Relaxed crystal structures

LuHCl (R-3m), relaxed in r2SCAN+rVV10:
{"group": "R-3m", "cell": {"a": 3.61, "c": 26.827}, "sites": [["Lu", "6c", 0, 0, 0.1182], ["H", "6c", 0, 0, 0.1969], ["Cl", "6c", 0, 0, 0.3891]]}

LuGe2 (Cmcm), relaxed in r2SCAN+rVV10:
{"group": "Cmcm", "cell": {"a": 3.935, "b": 15.594, "c": 3.839}, "sites": [["Lu", "4c", 0, 0.1037, 0.25], ["Ge", "4c", 0, 0.747, 0.25], ["Ge", "4c", 0, 0.4468, 0.25]]}

LuSi2 (P6/mmm), relaxed in r2SCAN+rVV10:
{"group": "P6/mmm", "cell": {"a": 4.039, "c": 3.767}, "sites": [["Lu", "1a", 0, 0, 0], ["Si", "2d", "1/3", "2/3", 0.5]]}

LuHCl (P4/nmm), relaxed in r2SCAN+rVV10:
{"group": "P4/nmm", "origin": 2, "cell": {"a": 3.345, "c": 8.423}, "sites": [["Lu", "2c", 0.25, 0.25, 0.1555], ["H", "2a", 0.75, 0.25, 0], ["Cl", "2c", 0.25, 0.25, 0.6582]]}

Li3Lu2Te4 (R-3m), relaxed in r2SCAN+rVV10:
{"group": "R-3m", "cell": {"a": 4.304, "c": 42.757}, "sites": [["Li", "3a", 0, 0, 0], ["Li", "6c", 0, 0, 0.8117], ["Lu", "6c", 0, 0, 0.4126], ["Te", "6c", 0, 0, 0.7068], ["Te", "6c", 0, 0, 0.122]]}

Li2Lu5H2Te6 (P-3m1), relaxed in r2SCAN:
{"group": "P-3m1", "cell": {"a": 4.057, "c": 23.968}, "sites": [["Lu", "1a", 0, 0, 0], ["Te", "2d", "1/3", "2/3", 0.0797], ["Lu", "2d", "2/3", "1/3", 0.1678], ["H", "2c", 0, 0, 0.1679], ["Te", "2d", "1/3", "2/3", 0.2559], ["Lu", "2c", 0, 0, 0.3355], ["Te", "2d", "2/3", "1/3", 0.4144], ["Li", "2d", "1/3", "2/3", 0.462]]}

LuHI (R-3m), relaxed in r2SCAN+rVV10:
{"group": "R-3m", "cell": {"a": 3.833, "c": 30.498}, "sites": [["Lu", "6c", 0, 0, 0.1256], ["H", "6c", 0, 0, 0.1947], ["I", "6c", 0, 0, 0.3917]]}

LuScH2Cl2 (R3m), relaxed in r2SCAN+rVV10:
{"group": "R3m", "cell": {"a": 3.547, "c": 26.577}, "sites": [["Lu", "3a", 0, 0, 0.1185], ["Sc", "3a", 0, 0, 0.8814], ["H", "3a", 0, 0, 0.1966], ["H", "3a", 0, 0, 0.8048], ["Cl", "3a", 0, 0, 0.3881], ["Cl", "3a", 0, 0, 0.6079]]}

Li3Lu2Te4 (R-3m), relaxed in r2SCAN:
{"group": "R-3m", "cell": {"a": 4.329, "c": 43.04}, "sites": [["Li", "3a", 0, 0, 0], ["Li", "6c", 0, 0, 0.8116], ["Lu", "6c", 0, 0, 0.4128], ["Te", "6c", 0, 0, 0.7073], ["Te", "6c", 0, 0, 0.1221]]}
